Relaxed structures from a DFT study of Si on As's site at the Ga core of the 30° Shockley partial in GaAs (F-43m)

They can include metastable forms and reference structures, such as a clean host or a free molecule. Learned potentials proposed many of the starting structures, and made any amorphous part.

The defect in the dipole's cell (As287Ga288Si, charge -1), relaxed in r2SCAN:
576
Lattice="21.4436 -19.6645 0.9696 20.3312 19.6645 -0.8532 0 0 16.0337" pbc="T T T"
As 12.492 9.409 -0.362
Ga 28.721 10.222 -0.288
As 17.195 6.132 -0.185
As 24.15 6.119 -0.154
Ga 19.516 6.941 -0.153
Ga 26.457 6.933 -0.208
As 19.487 9.394 -0.166
As 26.424 9.386 -0.211
Ga 14.825 10.222 -0.236
Ga 21.803 10.206 -0.16
As 14.848 12.68 -0.208
Ga 24.112 13.477 -0.152
Ga 17.261 3.682 -0.12
Ga 24.22 3.665 -0.1
As 21.803 12.661 -0.125
Ga 17.178 13.489 -0.135
As 24.136 15.931 -0.077
Ga 22.028 0.395 0.043
As 17.246 15.944 -0.049
Ga 19.574 16.774 -0.022
As 12.968 -0.456 0.14
Ga 15.214 0.414 0.051
Ga 26.873 -2.87 0.229
Ga 12.986 -2.917 0.286
Si 31.64 -3.58 0.402
Ga 10.728 -6.306 0.468
Ga 31.628 -5.984 0.483
As 10.756 -3.896 0.475
As 8.39 -7.008 0.594
Ga 6.097 -2.9 0.719
Ga 33.905 -2.832 0.857
As 6.138 -0.426 0.858
Ga 3.899 0.443 0.965
As 41.22 -0.426 1.098
Ga 38.927 0.405 1.158
As 4.217 2.886 1.202
As 34.175 -0.38 1.293
Ga 6.578 3.691 1.265
As 6.635 6.147 1.366
Ga 34.484 3.741 1.504
As 34.523 6.186 1.535
Ga 8.98 6.939 1.554
Ga 11.33 10.267 1.618
As 11.426 2.811 1.681
As 32.186 2.99 1.674
As 13.688 6.131 1.719
Ga 29.907 6.992 1.67
As 29.889 9.433 1.693
As 9.581 -0.621 1.763
Ga 13.743 3.677 1.796
Ga 27.681 3.674 1.846
As 27.62 6.132 1.788
Ga 16.017 6.948 1.804
As 15.999 9.403 1.782
As 22.96 9.387 1.84
Ga 18.323 10.214 1.836
Ga 25.269 10.2 1.802
As 25.261 12.652 1.833
As 18.433 2.855 1.908
As 25.382 2.851 1.907
Ga 20.747 3.668 1.918
As 20.679 6.121 1.859
Ga 22.992 6.933 1.85
As 18.337 12.67 1.871
Ga 20.655 13.486 1.891
As 23.22 -0.423 2.045
As 30.036 -0.413 1.957
Ga 25.526 0.395 2.003
As 20.707 15.942 1.974
Ga 23.021 16.774 1.956
As 16.277 -0.417 2.111
Ga 11.764 0.398 2.074
Ga 18.576 0.407 2.067
As 18.725 -16.792 2.208
Ga 21.035 -15.96 2.174
As 21.102 -13.504 2.25
As 21.042 -3.687 2.188
Ga 16.408 -2.869 2.215
Ga 23.357 -2.875 2.188
Ga 16.493 -12.672 2.311
Ga 23.422 -12.684 2.259
As 16.499 -10.221 2.334
As 23.447 -10.228 2.287
Ga 18.808 -9.407 2.289
Ga 25.772 -9.411 2.328
As 18.787 -6.954 2.272
As 25.769 -6.956 2.302
Ga 21.1 -6.14 2.254
As 14.115 -3.705 2.305
As 28.047 -3.671 2.29
Ga 30.392 -2.847 2.262
Ga 14.154 -6.159 2.35
Ga 28.099 -6.125 2.361
Ga 9.555 -3.01 2.406
Ga 32.171 0.64 2.36
As 30.45 -10.254 2.479
Ga 11.874 -9.443 2.466
As 11.859 -6.999 2.494
As 32.788 -6.935 2.518
Ga 7.232 -6.201 2.613
As 7.249 -3.756 2.668
Ga 7.492 0.416 2.745
Ga 35.121 -6.139 2.755
As 35.184 -3.682 2.822
Ga 37.531 -2.896 2.936
As 2.83 -0.425 2.974
Ga 0.544 0.419 3.034
As 37.788 -0.44 3.148
Ga 35.504 0.365 3.244
As 7.794 2.829 3.257
As 35.614 2.856 3.461
Ga 10.168 3.591 3.606
As 10.163 6.074 3.591
Ga 33.376 6.986 3.559
As 12.495 9.403 3.648
Ga 31.081 3.841 3.687
As 31.048 6.259 3.678
Ga 12.493 6.934 3.699
Ga 28.735 10.222 3.717
As 14.926 2.853 3.843
As 28.836 2.863 3.842
As 17.189 6.125 3.824
Ga 26.464 6.945 3.798
As 19.489 9.392 3.841
As 26.43 9.398 3.795
Ga 14.825 10.224 3.775
Ga 21.806 10.209 3.848
As 14.844 12.685 3.8
As 21.918 2.851 3.931
Ga 17.254 3.671 3.892
Ga 24.222 3.666 3.905
As 24.159 6.122 3.852
Ga 19.512 6.938 3.856
As 21.815 12.666 3.882
Ga 17.174 13.488 3.88
Ga 24.128 13.486 3.855
As 24.18 15.946 3.928
Ga 22.063 0.399 4.04
Ga 28.915 0.379 3.972
As 17.233 15.943 3.971
Ga 19.558 16.773 3.993
As 19.767 -0.419 4.062
As 26.627 -0.424 4.056
Ga 15.056 0.41 4.085
As 22.18 -16.784 4.172
Ga 17.573 -15.966 4.23
Ga 24.508 -15.951 4.182
As 17.576 -3.691 4.215
As 24.523 -3.693 4.221
Ga 19.879 -2.871 4.183
Ga 26.844 -2.872 4.248
As 12.731 -0.435 4.196
As 17.636 -13.506 4.298
As 24.582 -13.497 4.266
Ga 19.945 -12.685 4.262
Ga 26.914 -12.68 4.329
As 19.962 -10.228 4.29
As 26.951 -10.22 4.347
Ga 15.346 -9.414 4.35
Ga 22.279 -9.411 4.287
As 15.325 -6.965 4.339
As 22.264 -6.957 4.269
Ga 17.629 -6.144 4.278
Ga 24.587 -6.146 4.29
Ga 12.939 -2.884 4.298
As 13.047 -10.242 4.437
As 29.302 -6.927 4.4
As 31.654 -3.579 4.396
Ga 29.287 -9.396 4.453
Ga 10.669 -6.143 4.486
Ga 31.64 -6.058 4.488
As 10.635 -3.662 4.499
As 8.382 -6.994 4.602
Ga 6.167 -2.901 4.72
Ga 34.033 -2.859 4.842
As 6.414 -0.437 4.816
Ga 32.254 0.642 4.846
Ga 4.087 0.417 4.936
As 41.151 -0.426 5.129
Ga 38.861 0.411 5.201
As 4.246 2.874 5.2
As 34.377 -0.439 5.273
Ga 6.594 3.681 5.258
As 6.645 6.141 5.362
Ga 34.506 3.749 5.484
As 34.531 6.191 5.544
As 32.225 2.968 5.635
Ga 8.986 6.936 5.555
Ga 11.33 10.26 5.622
As 11.384 2.786 5.712
As 13.677 6.112 5.733
Ga 29.901 7.002 5.708
As 29.887 9.441 5.713
Ga 13.723 3.65 5.814
Ga 27.669 3.683 5.827
As 27.614 6.139 5.798
Ga 16.009 6.937 5.812
As 15.997 9.394 5.788
As 22.959 9.385 5.848
Ga 18.324 10.207 5.843
Ga 25.268 10.196 5.811
As 25.256 12.646 5.847
As 30.242 -0.356 5.942
As 18.438 2.855 5.914
As 25.374 2.853 5.918
Ga 20.751 3.668 5.924
As 20.681 6.121 5.866
Ga 22.994 6.932 5.855
As 18.342 12.663 5.876
Ga 20.66 13.485 5.894
Ga 23.031 16.78 5.95
Ga 18.594 0.406 6.039
Ga 25.485 0.397 6.045
As 20.717 15.942 5.972
As 16.302 -0.423 6.058
As 23.192 -0.425 6.074
As 18.712 -16.789 6.22
Ga 21.027 -15.957 6.186
As 21.035 -3.689 6.205
Ga 16.409 -2.875 6.208
Ga 23.348 -2.876 6.204
As 21.098 -13.501 6.26
Ga 16.5 -12.669 6.317
Ga 23.418 -12.676 6.269
As 16.501 -10.219 6.347
As 23.449 -10.22 6.295
Ga 18.809 -9.406 6.301
Ga 25.777 -9.404 6.339
As 18.785 -6.954 6.286
As 25.777 -6.947 6.311
Ga 14.159 -6.163 6.344
Ga 21.098 -6.141 6.267
As 14.117 -3.71 6.283
As 28.076 -3.658 6.285
Ga 30.411 -2.792 6.317
Ga 11.624 0.386 6.27
Ga 11.874 -9.446 6.44
As 11.862 -7.004 6.435
Ga 28.11 -6.119 6.377
As 30.451 -10.255 6.486
As 32.79 -6.933 6.542
Ga 7.226 -6.214 6.632
Ga 9.521 -3.008 6.624
As 7.224 -3.773 6.713
Ga 35.129 -6.147 6.774
As 35.173 -3.689 6.875
As 2.869 -0.417 6.913
Ga 7.349 0.437 6.946
Ga 37.522 -2.882 6.955
Ga 0.578 0.42 6.991
As 37.702 -0.421 7.201
As 9.514 -0.614 7.254
Ga 35.401 0.436 7.332
As 7.756 2.856 7.285
As 35.595 2.897 7.48
Ga 10.147 3.608 7.628
As 10.153 6.085 7.603
Ga 33.368 6.991 7.567
Ga 31.084 3.722 7.672
As 31.067 6.177 7.676
Ga 12.489 6.936 7.706
As 12.494 9.407 7.655
Ga 28.721 10.222 7.729
As 14.949 2.85 7.85
As 28.811 2.88 7.837
As 17.196 6.131 7.831
Ga 26.455 6.936 7.81
As 26.424 9.388 7.806
Ga 14.829 10.216 7.782
As 14.855 12.675 7.809
Ga 29.005 0.433 7.908
As 21.912 2.849 7.943
Ga 17.262 3.681 7.897
Ga 24.218 3.666 7.917
As 24.15 6.12 7.863
Ga 19.517 6.94 7.863
As 19.489 9.392 7.851
Ga 21.805 10.205 7.857
As 21.805 12.66 7.892
Ga 17.185 13.486 7.882
Ga 24.113 13.477 7.864
As 24.137 15.931 7.939
As 26.7 -0.413 8.031
As 17.25 15.942 7.968
Ga 19.579 16.775 7.995
As 19.722 -0.418 8.08
Ga 15.214 0.412 8.068
Ga 22.025 0.396 8.06
As 22.19 -16.784 8.171
Ga 17.573 -15.963 8.246
Ga 24.517 -15.954 8.18
As 17.557 -3.687 8.227
As 24.541 -3.685 8.224
Ga 19.863 -2.869 8.194
As 12.968 -0.457 8.157
As 17.635 -13.504 8.309
As 24.585 -13.499 8.266
Ga 19.945 -12.684 8.274
Ga 26.92 -12.691 8.331
As 19.966 -10.227 8.299
Ga 22.283 -9.409 8.297
As 22.271 -6.954 8.277
Ga 17.617 -6.141 8.288
Ga 24.594 -6.14 8.299
Ga 12.986 -2.918 8.303
Ga 26.867 -2.863 8.253
As 13.025 -10.222 8.446
As 26.951 -10.228 8.354
Ga 15.334 -9.414 8.359
As 15.309 -6.961 8.351
As 29.295 -6.934 8.415
As 31.641 -3.587 8.414
Ga 29.286 -9.406 8.464
Ga 10.728 -6.306 8.485
Ga 31.628 -6.067 8.51
As 10.755 -3.896 8.492
As 8.39 -7.008 8.611
Ga 6.099 -2.9 8.735
Ga 33.998 -2.814 8.877
As 6.138 -0.426 8.875
Ga 3.9 0.444 8.982
As 41.221 -0.425 9.115
Ga 38.927 0.407 9.177
As 4.217 2.886 9.219
As 34.159 -0.37 9.298
Ga 6.579 3.69 9.282
As 6.635 6.147 9.383
Ga 34.485 3.741 9.522
As 34.522 6.185 9.552
Ga 8.981 6.935 9.572
Ga 11.33 10.258 9.633
As 11.426 2.81 9.698
As 32.186 2.989 9.691
As 13.69 6.128 9.735
Ga 29.906 6.992 9.687
As 29.889 9.433 9.709
As 9.581 -0.621 9.78
Ga 13.743 3.674 9.812
As 27.619 6.132 9.804
Ga 16.018 6.946 9.82
As 16.001 9.4 9.799
Ga 25.269 10.201 9.819
As 18.432 2.855 9.926
As 25.381 2.851 9.924
Ga 20.746 3.668 9.936
Ga 27.679 3.674 9.864
As 20.679 6.121 9.877
Ga 22.992 6.934 9.868
As 22.96 9.387 9.857
Ga 18.326 10.212 9.852
As 18.34 12.667 9.889
As 25.261 12.653 9.85
Ga 20.658 13.486 9.907
As 30.039 -0.415 9.969
Ga 25.522 0.396 10.025
As 20.711 15.942 9.99
Ga 23.024 16.774 9.972
As 16.276 -0.417 10.129
As 23.218 -0.423 10.062
Ga 11.765 0.397 10.09
Ga 18.576 0.407 10.085
As 18.726 -16.792 10.225
Ga 21.036 -15.959 10.191
As 21.041 -3.687 10.205
Ga 16.407 -2.869 10.232
Ga 23.356 -2.875 10.208
As 21.103 -13.504 10.267
Ga 16.493 -12.673 10.328
Ga 23.423 -12.684 10.276
As 23.448 -10.228 10.304
Ga 18.808 -9.408 10.306
Ga 25.774 -9.411 10.348
As 18.787 -6.955 10.289
As 25.768 -6.956 10.321
Ga 21.1 -6.14 10.272
As 14.114 -3.705 10.322
As 28.054 -3.678 10.303
Ga 30.383 -2.829 10.349
As 16.499 -10.222 10.35
Ga 14.153 -6.159 10.367
Ga 28.098 -6.133 10.397
Ga 9.555 -3.01 10.423
Ga 32.165 0.648 10.402
As 30.449 -10.255 10.499
Ga 11.873 -9.443 10.483
As 11.859 -6.999 10.511
As 32.792 -6.934 10.553
Ga 7.232 -6.201 10.63
As 7.249 -3.756 10.685
Ga 35.134 -6.15 10.773
Ga 7.492 0.416 10.762
As 35.188 -3.694 10.861
Ga 37.542 -2.895 10.953
As 2.831 -0.425 10.991
Ga 0.544 0.419 11.052
As 37.785 -0.44 11.164
Ga 35.497 0.357 11.268
As 7.794 2.829 11.274
As 35.612 2.851 11.478
Ga 10.168 3.59 11.623
As 10.162 6.073 11.609
Ga 33.375 6.985 11.577
Ga 31.08 3.84 11.706
As 31.047 6.257 11.695
Ga 12.493 6.931 11.712
As 12.495 9.401 11.662
Ga 28.734 10.222 11.734
As 17.189 6.124 11.841
Ga 26.464 6.945 11.815
As 26.43 9.398 11.812
Ga 14.825 10.222 11.79
As 14.845 12.682 11.822
As 14.926 2.853 11.861
As 21.917 2.851 11.949
As 28.837 2.856 11.854
Ga 17.253 3.671 11.91
Ga 24.221 3.666 11.924
As 24.158 6.121 11.869
Ga 19.512 6.938 11.874
As 19.489 9.392 11.859
Ga 21.806 10.209 11.866
As 21.815 12.666 11.9
Ga 17.175 13.487 11.895
Ga 24.128 13.487 11.872
As 24.18 15.946 11.945
Ga 28.913 0.371 11.998
As 17.237 15.942 11.987
Ga 19.56 16.772 12.007
As 19.766 -0.419 12.079
As 26.624 -0.429 12.071
Ga 15.056 0.41 12.102
Ga 22.063 0.399 12.058
As 22.181 -16.784 12.189
Ga 17.572 -15.969 12.248
Ga 24.508 -15.951 12.2
As 17.575 -3.692 12.232
As 24.531 -3.693 12.234
Ga 19.878 -2.871 12.2
As 12.731 -0.435 12.214
As 17.635 -13.508 12.315
As 24.581 -13.497 12.284
Ga 19.944 -12.686 12.279
Ga 26.914 -12.681 12.347
As 19.962 -10.229 12.307
Ga 22.279 -9.411 12.304
As 22.264 -6.957 12.285
Ga 17.629 -6.144 12.295
Ga 24.587 -6.145 12.311
Ga 12.938 -2.884 12.315
Ga 26.856 -2.876 12.281
As 26.95 -10.221 12.366
Ga 15.346 -9.414 12.367
As 15.325 -6.965 12.356
As 29.301 -6.928 12.428
As 31.645 -3.577 12.424
As 13.046 -10.243 12.453
Ga 29.286 -9.398 12.477
Ga 10.669 -6.143 12.503
Ga 31.638 -6.058 12.525
As 10.635 -3.662 12.516
As 8.382 -6.994 12.619
Ga 6.167 -2.901 12.738
As 6.414 -0.437 12.833
Ga 34.031 -2.862 12.879
Ga 32.24 0.637 12.889
Ga 4.087 0.417 12.953
As 41.149 -0.427 13.144
Ga 38.858 0.409 13.222
As 4.246 2.873 13.217
As 34.37 -0.44 13.297
Ga 6.593 3.68 13.275
As 6.645 6.14 13.38
Ga 34.506 3.747 13.502
As 34.531 6.19 13.56
Ga 8.985 6.937 13.572
Ga 11.33 10.262 13.635
As 11.384 2.787 13.729
As 32.224 2.969 13.654
As 13.676 6.113 13.749
Ga 29.901 7.002 13.725
As 29.887 9.44 13.729
Ga 13.723 3.652 13.83
Ga 27.672 3.679 13.843
As 27.615 6.136 13.813
Ga 16.008 6.938 13.829
As 15.995 9.395 13.806
Ga 25.267 10.195 13.829
As 18.438 2.855 13.931
As 25.375 2.851 13.934
Ga 20.751 3.668 13.942
As 20.681 6.121 13.883
Ga 22.994 6.932 13.873
As 22.959 9.385 13.865
Ga 18.322 10.208 13.86
As 25.255 12.646 13.864
As 18.34 12.664 13.894
Ga 20.658 13.485 13.911
As 30.23 -0.376 13.952
As 20.715 15.942 13.989
Ga 23.029 16.78 13.967
As 16.302 -0.422 14.075
As 23.194 -0.426 14.09
Ga 18.594 0.406 14.056
Ga 25.488 0.394 14.065
As 18.711 -16.79 14.238
Ga 21.026 -15.958 14.203
As 21.038 -3.689 14.219
Ga 16.41 -2.874 14.225
Ga 23.352 -2.878 14.22
As 21.097 -13.502 14.276
Ga 16.499 -12.67 14.334
Ga 23.417 -12.676 14.286
As 23.448 -10.221 14.312
Ga 18.809 -9.406 14.317
As 18.785 -6.954 14.303
As 25.777 -6.946 14.328
Ga 21.098 -6.141 14.284
As 14.117 -3.71 14.3
As 28.098 -3.65 14.299
Ga 11.624 0.386 14.287
As 16.5 -10.219 14.363
Ga 25.775 -9.403 14.358
Ga 14.159 -6.163 14.361
Ga 28.109 -6.109 14.41
Ga 30.465 -2.807 14.426
As 30.45 -10.257 14.506
Ga 11.874 -9.446 14.457
As 11.863 -7.004 14.452
As 32.783 -6.942 14.57
Ga 7.225 -6.214 14.649
Ga 9.521 -3.008 14.641
As 7.223 -3.774 14.731
Ga 35.118 -6.14 14.788
As 35.174 -3.686 14.906
As 2.868 -0.417 14.93
Ga 37.514 -2.887 14.967
Ga 0.576 0.418 15.007
Ga 7.348 0.437 14.963
As 37.699 -0.424 15.218
As 9.514 -0.614 15.271
As 7.756 2.856 15.302
Ga 35.398 0.435 15.362
As 35.596 2.897 15.497
Ga 10.146 3.609 15.645
As 10.153 6.086 15.62
Ga 33.368 6.991 15.584
Ga 31.083 3.724 15.692
As 31.067 6.179 15.693
Ga 12.488 6.94 15.723
Ga 29.015 0.433 15.926
As 14.948 2.852 15.867
As 28.811 2.881 15.852
As 26.707 -0.415 16.047
As 21.913 2.848 15.96
As 19.723 -0.418 16.097
As 22.188 -16.786 16.188
Ga 24.515 -15.955 16.197
As 17.559 -3.687 16.243
As 24.543 -3.685 16.239
Ga 19.865 -2.87 16.209
Ga 17.572 -15.963 16.263
As 17.635 -13.504 16.326
As 24.583 -13.501 16.283
Ga 19.944 -12.684 16.291
Ga 26.917 -12.693 16.348
As 19.966 -10.227 16.316
Ga 22.282 -9.409 16.314
As 22.27 -6.954 16.293
Ga 17.617 -6.141 16.305
Ga 24.593 -6.139 16.315
As 26.948 -10.232 16.371
Ga 15.334 -9.413 16.376
As 15.31 -6.96 16.367
As 29.309 -6.937 16.429
As 13.026 -10.222 16.462
Ga 29.279 -9.398 16.48
